Relaxed structures: Pbcm PbO(100) on P63/mmc LiO(0001)

2 cells of PbO(100) on 6 of LiO(0001), with [010] along [01-10]; the film is strained by −1.6% and −2.4% in the plane and +1.2% along its normal. The learned potential PET-MAD placed the film on the substrate, for up to three pairs of terminations. DFT then relaxed up to 6 Å on each side of the interface, with the rest of the substrate held and the rest of the film rigid, and the same atoms of each slab alone.

The interface (60 Li, 92 O and 32 Pb atoms), relaxed in r2SCAN+rVV10:
184
Lattice="-4.6507 -2.6851 0 4.6507 -8.0552 0 0 0 56" pbc="T T F"
Li 3.07 -5.391 7.454
Li 1.52 -2.706 7.454
Li -0.031 -0.021 7.454
O -0.042 -8.979 8.028
O -1.592 -6.294 8.028
O -3.142 -3.609 8.028
O 1.618 -6.23 8.184
O 0.068 -3.545 8.184
O -1.482 -0.86 8.184
Li 1.644 -9.789 8.715
Li 0.094 -7.104 8.715
Li -1.456 -4.419 8.715
Li 3.018 -7.21 8.936
Li 1.468 -4.525 8.936
Li -0.083 -1.84 8.936
O -0.026 -8.964 9.555
O -1.576 -6.279 9.555
O -3.126 -3.594 9.555
O 1.567 -6.256 9.71
O 0.017 -3.571 9.71
O -1.533 -0.886 9.71
Li -1.541 -8.051 10.728
Li 1.537 -8.062 10.744
Li -3.091 -5.366 10.728
Li -0.013 -5.377 10.744
Li -4.641 -2.681 10.728
Li -1.563 -2.692 10.744
O 0 -7.16 11.848
O 3.1 -7.16 11.848
O -1.55 -4.475 11.848
O 1.55 -4.475 11.848
O -3.1 -1.79 11.848
O 0 -1.79 11.848
Li 0 -8.95 12.618
Li -1.55 -6.265 12.618
Li 1.55 -6.265 12.618
Li -3.1 -3.58 12.618
Li 0 -3.58 12.618
Li -1.55 -0.895 12.618
O 0 -7.16 13.388
O 3.1 -7.16 13.388
O -1.55 -4.475 13.388
O 1.55 -4.475 13.388
O -3.1 -1.79 13.388
O 0 -1.79 13.388
Li 1.55 -8.055 14.509
Li 0 -5.37 14.509
Li 3.1 -5.37 14.509
Li -1.55 -2.685 14.509
Li 1.55 -2.685 14.509
Li 0 0 14.509
O 0 -8.95 15.63
O -1.55 -6.265 15.63
O 1.55 -6.265 15.63
O -3.1 -3.58 15.63
O 0 -3.58 15.63
O -1.55 -0.895 15.63
Li 0 -7.16 16.399
Li 3.1 -7.16 16.399
Li -1.55 -4.475 16.399
Li 1.55 -4.475 16.399
Li -3.1 -1.79 16.399
Li 0 -1.79 16.399
O 0 -8.95 17.169
O -1.55 -6.265 17.169
O 1.55 -6.265 17.169
O -3.1 -3.58 17.169
O 0 -3.58 17.169
O -1.55 -0.895 17.169
Li 1.55 -8.055 18.29
Li 0 -5.37 18.29
Li 3.1 -5.37 18.29
Li -1.55 -2.685 18.29
Li 1.55 -2.685 18.29
Li 0 0 18.29
O 0 -7.16 19.411
O 3.1 -7.16 19.411
O -1.55 -4.475 19.411
O 1.55 -4.475 19.411
O -3.1 -1.79 19.411
O 0 -1.79 19.411
Li 0 -8.95 20.181
Li -1.55 -6.265 20.181
Li 1.55 -6.265 20.181
Li -3.1 -3.58 20.181
Li 0 -3.58 20.181
Li -1.55 -0.895 20.181
O 0 -7.159 20.937
O 3.098 -7.161 20.94
O -1.549 -4.474 20.938
O 1.549 -4.475 20.941
O -3.099 -1.79 20.937
O -0.001 -1.791 20.941
Li 1.561 -8.048 22.077
Li 0.014 -5.36 22.085
Li 3.082 -5.378 22.061
Li -1.534 -2.679 22.084
Li 1.539 -2.692 22.067
Li -0.018 -0.013 22.061
O 0.02 -8.939 23.119
O -1.536 -6.254 23.143
O -3.083 -3.573 23.141
O 3.083 -8.954 23.236
O 1.539 -6.278 23.237
O -0.011 -3.587 23.259
Li -0.074 -7.196 23.883
Li -1.62 -4.516 23.905
Li -3.168 -1.836 23.88
Li 3.23 -7.084 24.076
Li 1.649 -4.404 24.096
Li 0.114 -1.74 24.095
O 0.101 -8.892 24.648
O -1.475 -6.225 24.672
O -3.025 -3.534 24.669
O 1.542 -6.255 24.763
O -0.03 -3.599 24.785
O -1.542 -0.905 24.762
Li 1.589 -8.034 25.33
Li -0.008 -5.385 25.416
Li -1.563 -2.682 25.409
Pb 0.588 -8.545 27.84
Pb 1.839 -5.131 27.792
Pb -1.737 -4.513 27.829
Pb -0.484 -1.111 27.792
O 3.373 -6.934 28.398
O -0.939 -6.74 28.394
O 1.058 -2.902 28.417
O -3.268 -2.712 28.4
O 1.035 -8.284 29.989
O 1.39 -5.397 29.979
O -1.279 -4.251 29.983
O -0.939 -1.365 29.98
Pb 2.932 -7.189 30.576
Pb -0.493 -6.477 30.579
Pb 0.61 -3.159 30.582
Pb -2.814 -2.456 30.582
Pb 0.622 -8.528 33.8
Pb 1.839 -5.129 33.799
Pb -1.703 -4.501 33.8
Pb -0.486 -1.101 33.799
O 3.388 -6.929 34.391
O -0.925 -6.74 34.393
O 1.063 -2.901 34.391
O -3.25 -2.712 34.393
O 1.059 -8.271 35.982
O 1.399 -5.398 35.98
O -1.266 -4.243 35.982
O -0.926 -1.37 35.98
Pb 2.95 -7.189 36.572
Pb -0.485 -6.475 36.577
Pb 0.624 -3.161 36.572
Pb -2.811 -2.448 36.577
Pb 0.622 -8.528 39.786
Pb 1.839 -5.129 39.785
Pb -1.703 -4.501 39.786
Pb -0.486 -1.101 39.785
O 3.388 -6.929 40.377
O -0.925 -6.74 40.38
O 1.063 -2.901 40.377
O -3.25 -2.712 40.38
O 1.059 -8.271 41.969
O 1.399 -5.398 41.967
O -1.266 -4.243 41.969
O -0.926 -1.37 41.967
Pb 2.95 -7.189 42.558
Pb -0.485 -6.475 42.563
Pb 0.624 -3.161 42.558
Pb -2.811 -2.448 42.563
Pb 0.615 -8.517 45.789
Pb 1.828 -5.132 45.787
Pb -1.711 -4.489 45.789
Pb -0.497 -1.104 45.787
O 3.379 -6.927 46.371
O -0.933 -6.732 46.373
O 1.054 -2.899 46.371
O -3.258 -2.704 46.373
O 1.047 -8.272 47.965
O 1.395 -5.387 47.963
O -1.278 -4.245 47.965
O -0.931 -1.359 47.963
Pb 2.943 -7.179 48.546
Pb -0.497 -6.479 48.548
Pb 0.618 -3.151 48.546
Pb -2.822 -2.451 48.548

The strained slab of Pbcm PbO(100) alone (32 O and 32 Pb atoms), relaxed in r2SCAN+rVV10:
64
Lattice="-4.6507 -2.6851 0 4.6507 -8.0552 0 0 0 34.56" pbc="T T F"
Pb 0.643 -8.507 6.912
Pb 1.867 -5.115 6.911
Pb -1.682 -4.479 6.911
Pb -0.458 -1.087 6.911
O 3.406 -6.912 7.508
O -0.895 -6.71 7.508
O 1.081 -2.884 7.507
O -3.221 -2.682 7.508
O 1.085 -8.253 9.074
O 1.427 -5.371 9.074
O -1.24 -4.225 9.073
O -0.899 -1.343 9.073
Pb 2.971 -7.164 9.672
Pb -0.459 -6.46 9.673
Pb 0.646 -3.136 9.672
Pb -2.785 -2.432 9.673
Pb 0.631 -8.525 12.899
Pb 1.849 -5.126 12.899
Pb -1.694 -4.497 12.899
Pb -0.477 -1.098 12.899
O 3.398 -6.926 13.491
O -0.915 -6.736 13.493
O 1.072 -2.898 13.491
O -3.241 -2.709 13.493
O 1.069 -8.268 15.082
O 1.409 -5.394 15.08
O -1.257 -4.24 15.082
O -0.917 -1.367 15.08
Pb 2.959 -7.185 15.671
Pb -0.476 -6.472 15.676
Pb 0.634 -3.158 15.671
Pb -2.801 -2.445 15.676
Pb 0.631 -8.525 18.886
Pb 1.849 -5.126 18.885
Pb -1.694 -4.497 18.886
Pb -0.477 -1.098 18.885
O 3.398 -6.926 19.477
O -0.915 -6.736 19.48
O 1.072 -2.898 19.477
O -3.241 -2.709 19.48
O 1.069 -8.268 21.069
O 1.409 -5.394 21.067
O -1.257 -4.24 21.069
O -0.917 -1.367 21.067
Pb 2.959 -7.185 21.658
Pb -0.476 -6.472 21.663
Pb 0.634 -3.158 21.658
Pb -2.801 -2.445 21.663
Pb 0.624 -8.514 24.888
Pb 1.838 -5.129 24.887
Pb -1.701 -4.486 24.888
Pb -0.488 -1.101 24.887
O 3.388 -6.924 25.471
O -0.924 -6.729 25.473
O 1.063 -2.896 25.471
O -3.249 -2.701 25.473
O 1.056 -8.269 27.065
O 1.404 -5.383 27.063
O -1.269 -4.242 27.065
O -0.921 -1.356 27.063
Pb 2.953 -7.176 27.646
Pb -0.487 -6.476 27.648
Pb 0.627 -3.148 27.646
Pb -2.813 -2.448 27.648
